Relaxed structures: Pnma Sb2S3(100) on P-4m2 InGaAs2(001) [zincblende (100)]

3 cells of Sb2S3(100) on 8 of InGaAs2(001), with [010] along [110]; the film is strained by +4.1% and +1.4% in the plane and −1.7% along its normal. The learned potential PET-MAD placed the film on the substrate, for up to three pairs of terminations. DFT then relaxed up to 6 Å on each side of the interface, with the rest of the substrate held and the rest of the film rigid, and the same atoms of each slab alone.

The interface (64 As, 32 Ga, 32 In, 72 S and 48 Sb atoms), relaxed in r2SCAN+rVV10:
248
Lattice="8.2574 8.2574 0 -8.2574 8.2574 0 0 0 60.48" pbc="T T F"
As -2.066 3.893 7.696
As 2.061 4.356 7.694
Ga -2.064 6.188 7.663
As -6.195 8.022 7.696
As 2.063 8.022 7.696
As -2.068 8.484 7.694
As 6.189 8.484 7.694
Ga -6.193 10.317 7.663
Ga 2.065 10.317 7.663
As -2.066 12.15 7.696
As 2.061 12.613 7.694
Ga -2.064 14.446 7.663
In -0.003 4.122 9.386
In 4.126 4.124 9.383
In -4.131 8.251 9.386
In -0.003 8.253 9.383
In 4.126 8.251 9.386
In -0.003 12.38 9.386
In 4.126 12.382 9.383
In -0.003 16.51 9.383
As -0.003 2.058 11.003
As -4.132 6.186 11.003
As 0.005 6.189 11.004
As 4.126 6.186 11.003
As -4.124 10.318 11.004
As -0.003 10.315 11.003
As 4.133 10.318 11.004
As 0.005 14.446 11.004
Ga -2.064 2.064 12.357
Ga 2.064 2.064 12.357
Ga -6.193 6.193 12.357
Ga -2.064 6.193 12.357
Ga 2.064 6.193 12.357
Ga 6.193 6.193 12.357
Ga -2.064 10.322 12.357
Ga 2.064 10.322 12.357
As -2.064 4.129 13.72
As 2.064 4.129 13.72
As -6.193 8.257 13.72
As -2.064 8.257 13.72
As 2.064 8.257 13.72
As 6.193 8.257 13.72
As -2.064 12.386 13.72
As 2.064 12.386 13.72
In 0 0 15.321
In -4.129 4.129 15.321
In 0 4.129 15.321
In 4.129 4.129 15.321
In -4.129 8.257 15.321
In 0 8.257 15.321
In 4.129 8.257 15.321
In 0 12.386 15.321
As 0 2.064 16.923
As -4.129 6.193 16.923
As 0 6.193 16.923
As 4.129 6.193 16.923
As -4.129 10.322 16.923
As 0 10.322 16.923
As 4.129 10.322 16.923
As 0 14.45 16.923
Ga -2.064 2.064 18.286
Ga 2.064 2.064 18.286
Ga -6.193 6.193 18.286
Ga -2.064 6.193 18.286
Ga 2.064 6.193 18.286
Ga 6.193 6.193 18.286
Ga -2.064 10.322 18.286
Ga 2.064 10.322 18.286
As -2.064 4.129 19.649
As 2.064 4.129 19.649
As -6.193 8.257 19.649
As -2.064 8.257 19.649
As 2.064 8.257 19.649
As 6.193 8.257 19.649
As -2.064 12.386 19.649
As 2.064 12.386 19.649
In 0 0 21.251
In -4.129 4.129 21.251
In 0 4.129 21.251
In 4.129 4.129 21.251
In -4.129 8.257 21.251
In 0 8.257 21.251
In 4.129 8.257 21.251
In 0 12.386 21.251
As 0 2.064 22.852
As -4.129 6.193 22.852
As 0 6.193 22.852
As 4.129 6.193 22.852
As -4.129 10.322 22.852
As 0 10.322 22.852
As 4.129 10.322 22.852
As 0 14.45 22.852
Ga -2.064 2.064 24.215
Ga 2.064 2.064 24.215
Ga -6.193 6.193 24.215
Ga -2.064 6.193 24.215
Ga 2.064 6.193 24.215
Ga 6.193 6.193 24.215
Ga -2.064 10.322 24.215
Ga 2.064 10.322 24.215
As -6.186 8.26 25.546
As -2.054 4.115 25.578
As 2.036 4.138 25.57
As -2.031 8.254 25.555
As 2.061 8.254 25.593
As 6.208 8.261 25.583
As -2.037 12.393 25.569
As 2.031 12.38 25.581
In -4.106 8.192 27.12
In -4.122 12.383 27.121
In 0.038 0.059 27.172
In -0.004 4.165 27.224
In -0.009 8.29 27.218
In 4.143 8.261 27.192
In -0.014 12.324 27.239
In 4.11 12.378 27.153
As -4.496 10.304 28.69
As -3.705 6.142 28.768
As -0.023 14.508 28.799
As 4.438 6.159 28.883
As 0.095 10.3 28.939
As 3.834 10.311 28.898
As 0.168 2.084 28.952
As -0.151 6.213 28.955
Ga 2.144 6.184 28.969
Ga 6.122 10.329 28.979
Ga -5.962 6.359 29.283
Ga -2.231 10.212 29.297
S -5.866 7.314 31.504
S -0.149 12.727 31.532
S -2.818 10.089 31.678
Sb -0.092 15.316 31.896
Sb -5.69 10.015 31.994
S 3.241 12.137 32.138
Sb -2.74 12.624 32.103
S -2.279 6.686 32.16
S 0.55 9.347 32.333
S 0.054 1.611 33
S 2.775 4.344 33.033
S 5.362 7.202 33.171
Sb 1.109 11.567 33.411
Sb -4.236 5.848 33.482
Sb -1.532 8.669 33.557
Sb -0.25 4.634 33.915
Sb 5.265 9.988 33.926
Sb 2.557 7.354 33.972
S -4.973 9.316 34.252
S 0.449 14.832 34.334
S -2.198 12.154 34.436
S -2.599 4.242 34.91
S 0.132 6.912 34.986
S 3.005 9.641 34.999
Sb 0.76 0.869 35.258
Sb 3.391 3.686 35.347
Sb 6.235 6.453 35.363
S 0.754 3.583 35.913
S 3.448 6.264 36.003
S 6.368 9.171 35.951
S -4.682 6.291 37.012
S -1.929 9.044 37.012
S 0.823 11.796 37.012
Sb -2.04 6.438 37.642
Sb 0.712 9.191 37.642
Sb 3.465 11.943 37.642
S -5.333 9.681 37.922
S -2.58 12.434 37.922
S 0.172 15.186 37.922
S -2.176 3.788 38.689
S 0.576 6.54 38.689
S 3.329 9.293 38.689
Sb -5.809 7.402 38.954
Sb -3.056 10.155 38.954
Sb -0.304 12.907 38.954
Sb 0.905 3.491 39.655
Sb 3.658 6.243 39.655
Sb 6.41 8.996 39.655
S -2.728 7.099 39.904
S 0.024 9.852 39.904
S 2.777 12.604 39.904
S 0.423 1.224 40.694
S 3.175 3.977 40.694
S 5.928 6.729 40.694
Sb -2.861 4.435 40.957
Sb -0.108 7.188 40.957
Sb 2.644 9.94 40.957
S -0.218 4.594 41.606
S 2.535 7.347 41.606
S 5.287 10.099 41.606
S -5.718 7.35 42.632
S -2.965 10.102 42.632
S -0.213 12.855 42.632
Sb -5.617 9.945 43.269
Sb -2.865 12.698 43.269
Sb -0.112 15.45 43.269
S -2.32 6.714 43.536
S 0.432 9.466 43.536
S 3.185 12.218 43.536
S 0.021 1.6 44.316
S 2.774 4.353 44.316
S 5.526 7.105 44.316
Sb -4.594 6.234 44.571
Sb -1.842 8.986 44.571
Sb 0.911 11.739 44.571
Sb -0.301 4.654 45.279
Sb 2.452 7.406 45.279
Sb 5.204 10.159 45.279
S -4.922 9.285 45.528
S -2.17 12.037 45.528
S 0.583 14.79 45.528
S -2.573 4.171 46.315
S 0.18 6.923 46.315
S 2.932 9.676 46.315
Sb 0.701 0.927 46.574
Sb 3.453 3.68 46.574
Sb 6.206 6.432 46.574
S 0.823 3.539 47.221
S 3.576 6.292 47.221
S 6.328 9.044 47.221
S -4.738 6.341 48.237
S -1.986 9.094 48.237
S 0.767 11.846 48.237
Sb -2.102 6.449 48.878
Sb 0.65 9.201 48.878
Sb 3.403 11.954 48.878
S -5.363 9.72 49.232
S -2.61 12.473 49.232
S 0.142 15.225 49.232
S -2.239 3.845 49.89
S 0.513 6.598 49.89
S 3.266 9.35 49.89
Sb -5.799 7.403 50.22
Sb -3.047 10.155 50.22
Sb -0.294 12.908 50.22
Sb 0.982 3.381 50.971
Sb 3.735 6.134 50.971
Sb 6.487 8.886 50.971
S -2.783 7.141 51.126
S -0.031 9.893 51.126
S 2.722 12.646 51.126
S 0.403 1.206 52.104
S 3.156 3.959 52.104
S 5.908 6.711 52.104
Sb -2.847 4.442 52.165
Sb -0.095 7.194 52.165
Sb 2.658 9.947 52.165
S -0.269 4.628 52.81
S 2.483 7.381 52.81
S 5.236 10.133 52.81

The strained slab of Pnma Sb2S3(100) alone (72 S and 48 Sb atoms), relaxed in r2SCAN+rVV10:
120
Lattice="8.2574 8.2574 0 -8.2574 8.2574 0 0 0 34.56" pbc="T T F"
S -5.736 7.343 6.584
S -2.984 10.093 6.583
S -0.233 12.846 6.583
Sb -5.559 9.914 7.234
Sb -2.807 12.666 7.235
Sb -0.056 15.421 7.236
S -2.316 6.672 7.318
S 0.437 9.424 7.318
S 3.188 12.178 7.317
S 0.003 1.598 8.269
S 2.756 4.352 8.269
S 5.509 7.104 8.269
Sb -4.505 6.109 8.44
Sb -1.752 8.861 8.441
Sb 0.999 11.614 8.44
Sb -0.283 4.642 9.174
Sb 2.47 7.394 9.173
Sb 5.221 10.148 9.174
S -4.96 9.316 9.512
S -2.207 12.069 9.512
S 0.546 14.82 9.511
S -2.592 4.197 10.17
S 0.162 6.949 10.169
S 2.913 9.702 10.169
Sb 0.671 0.921 10.527
Sb 3.425 3.673 10.525
Sb 6.177 6.426 10.527
S 0.781 3.574 11.154
S 3.536 6.327 11.154
S 6.286 9.079 11.154
S -4.662 6.276 12.18
S -1.909 9.029 12.18
S 0.843 11.781 12.18
Sb -2.021 6.423 12.81
Sb 0.732 9.176 12.81
Sb 3.484 11.928 12.81
S -5.313 9.666 13.089
S -2.561 12.419 13.089
S 0.192 15.171 13.089
S -2.156 3.773 13.857
S 0.596 6.525 13.857
S 3.348 9.278 13.857
Sb -5.789 7.387 14.122
Sb -3.037 10.14 14.122
Sb -0.284 12.892 14.122
Sb 0.925 3.476 14.823
Sb 3.677 6.228 14.823
Sb 6.43 8.981 14.823
S -2.708 7.084 15.072
S 0.044 9.837 15.072
S 2.796 12.589 15.072
S 0.443 1.209 15.862
S 3.195 3.962 15.862
S 5.948 6.714 15.862
Sb -2.841 4.42 16.125
Sb -0.088 7.173 16.125
Sb 2.664 9.925 16.125
S -0.198 4.579 16.774
S 2.554 7.331 16.774
S 5.307 10.084 16.774
S -5.698 7.335 17.8
S -2.946 10.087 17.8
S -0.193 12.84 17.8
Sb -5.598 9.93 18.436
Sb -2.845 12.683 18.436
Sb -0.093 15.435 18.436
S -2.301 6.698 18.704
S 0.452 9.451 18.704
S 3.204 12.203 18.704
S 0.041 1.585 19.484
S 2.794 4.338 19.484
S 5.546 7.09 19.484
Sb -4.574 6.219 19.739
Sb -1.822 8.971 19.739
Sb 0.931 11.724 19.739
Sb -0.281 4.639 20.447
Sb 2.471 7.391 20.447
Sb 5.224 10.144 20.447
S -4.902 9.27 20.695
S -2.15 12.022 20.695
S 0.602 14.774 20.695
S -2.553 4.156 21.483
S 0.2 6.908 21.483
S 2.952 9.661 21.483
Sb 0.72 0.912 21.742
Sb 3.473 3.665 21.742
Sb 6.225 6.417 21.742
S 0.843 3.524 22.389
S 3.596 6.277 22.389
S 6.348 9.029 22.389
S -4.718 6.326 23.405
S -1.966 9.079 23.405
S 0.787 11.831 23.405
Sb -2.083 6.434 24.045
Sb 0.67 9.186 24.045
Sb 3.422 11.939 24.045
S -5.343 9.705 24.4
S -2.591 12.458 24.4
S 0.162 15.21 24.4
S -2.22 3.83 25.058
S 0.533 6.583 25.058
S 3.285 9.335 25.058
Sb -5.78 7.388 25.388
Sb -3.027 10.14 25.388
Sb -0.275 12.893 25.388
Sb 1.002 3.366 26.138
Sb 3.754 6.119 26.138
Sb 6.507 8.871 26.138
S -2.764 7.126 26.294
S -0.011 9.878 26.294
S 2.741 12.63 26.294
S 0.423 1.191 27.272
S 3.175 3.944 27.272
Sb -2.827 4.427 27.333
S 5.928 6.696 27.272
Sb -0.075 7.179 27.333
Sb 2.678 9.932 27.333
S -0.25 4.613 27.978
S 2.503 7.366 27.978
S 5.255 10.118 27.978
